Relaxed surfaces of Mg4Rh6NiAs6 (I-4m2)

Miller indices refer to the conventional cell with roughly a = 8.0 Å, c = 8.0 Å. A slab's termination, or an adsorbate's site, needn't be the most stable one. Unless it was free, the lattice is the bulk crystal's, which may come from another functional.

A (111) slab with CH3 added as an adsorbate (As48CH3Mg32Ni8Rh48), relaxed in RPBE with the first 95 atoms held:
140
Lattice="11.535 0 0 0.1557 20.0684 0 0 0 23.7787" pbc="T T F"
Rh 0.182 20.018 6.386
As 0.095 8.893 6.738
As 5.96 18.906 6.739
As 1.977 5.59 6.758
As 9.635 5.63 6.76
As 3.964 15.636 6.753
As 7.819 15.615 6.757
Mg 5.785 3.284 6.856
Mg 11.63 13.328 6.864
Rh 4.388 0.77 7.213
Rh 7.236 0.777 7.202
Mg 0.032 3.436 7.176
Rh 8.688 3.439 7.23
Rh 4.382 5.789 7.202
Mg 2.921 8.313 7.225
Mg 8.808 8.345 7.2
Rh 1.523 10.83 7.222
Rh 10.21 10.829 7.224
Rh 3.001 13.453 7.235
Mg 5.878 13.476 7.187
Rh 10.226 15.844 7.189
Mg 3.121 18.363 7.182
Mg 8.816 18.364 7.213
As 1.918 1.056 7.313
As 9.697 1.132 7.268
Rh 2.852 3.36 7.255
Ni 7.317 5.804 7.267
As 5.889 7.792 7.264
As 4.013 11.124 7.264
As 7.708 11.104 7.317
Rh 8.709 13.406 7.273
Ni 1.651 15.826 7.276
As 0.237 17.799 7.258
Rh 5.931 16.711 8.242
Rh 0.082 6.69 8.254
As 5.872 5.423 9.126
As 0.182 15.457 9.126
As 3.971 2.282 9.17
As 7.634 2.273 9.156
As 1.944 12.307 9.156
As 9.817 12.317 9.17
Rh 10.19 2.47 9.437
Rh 7.334 7.481 9.428
Mg 0.102 10.02 9.436
Rh 4.5 12.504 9.437
Rh 1.644 17.515 9.428
Mg 5.947 20.054 9.436
Rh 2.89 0.003 9.482
Ni 1.5 2.486 9.46
Mg 2.976 5.02 9.46
Mg 8.744 4.986 9.483
Rh 4.423 7.503 9.46
Rh 2.968 10.024 9.491
Mg 5.87 9.986 9.46
Rh 8.735 10.037 9.482
Ni 7.346 12.52 9.46
Mg 3.054 15.02 9.483
Mg 8.822 15.054 9.46
Rh 10.268 17.537 9.46
Mg 0.18 20.02 9.46
Rh 8.813 20.058 9.491
As 0.104 4.535 9.749
As 5.95 14.569 9.749
As 1.899 7.737 9.793
As 9.825 7.716 9.763
As 4.135 17.75 9.763
As 7.744 17.772 9.793
Rh 5.845 3.314 10.639
Rh 0.156 13.349 10.639
As 0.104 2.063 11.485
As 7.711 8.947 11.516
As 4.049 8.957 11.53
As 5.95 12.097 11.485
As 2.022 18.981 11.516
As 9.895 18.991 11.53
Mg 2.976 1.626 11.843
Mg 8.744 1.66 11.819
Rh 1.566 4.121 11.787
Rh 10.19 4.143 11.819
Mg 0.102 6.626 11.819
Rh 2.968 6.677 11.842
Mg 5.87 6.66 11.795
Rh 10.268 9.144 11.797
Ni 1.578 9.16 11.819
Mg 3.054 11.694 11.819
Mg 8.822 11.66 11.843
Rh 4.501 14.177 11.819
Rh 7.412 14.155 11.787
Mg 0.18 16.694 11.795
Mg 5.947 16.66 11.819
Rh 8.813 16.712 11.842
Rh 4.578 19.179 11.797
Ni 7.424 19.194 11.819
Rh 8.735 6.664 11.851
Rh 3.046 16.698 11.851
As 5.851 1.176 12.136
As 4.053 4.349 12.144
As 7.668 4.375 12.139
As 0.162 11.203 12.14
As 1.959 14.407 12.117
As 9.923 14.386 12.131
Rh 5.928 9.993 13.023
Rh 0.235 20.035 13.036
Rh 7.353 0.692 14.031
As 2.013 5.566 14.025
As 9.713 5.553 14.021
Rh 4.54 5.838 14.044
Ni 7.276 5.82 13.999
As 0.156 8.777 13.968
Rh 1.676 10.774 14.011
As 3.946 15.611 13.988
As 7.929 15.62 13.979
Ni 1.557 15.871 13.993
As 5.991 18.744 13.969
Rh 4.365 0.734 14.087
Mg 0.094 3.247 14.053
Rh 2.976 3.245 14.066
Rh 8.705 3.25 14.067
Mg 3.137 8.356 14.093
Mg 8.747 8.371 14.082
Rh 10.198 10.809 14.072
Rh 3.004 13.299 14.057
Rh 8.832 13.297 14.057
Rh 10.407 15.893 14.057
Mg 3.054 18.405 14.096
Mg 8.998 18.398 14.104
Mg 5.942 13.524 14.201
Mg 5.852 3.23 14.42
Mg 0.161 13.272 14.434
As 1.986 1.062 14.542
As 9.714 1.07 14.521
As 5.973 7.741 14.522
As 4.046 11.127 14.494
As 7.811 11.122 14.519
As 0.292 17.812 14.532
Rh 5.949 16.428 15.022
H 5.365 13.932 16.374
C 5.945 14.874 16.495
H 6.956 14.611 16.837
H 5.416 15.399 17.309
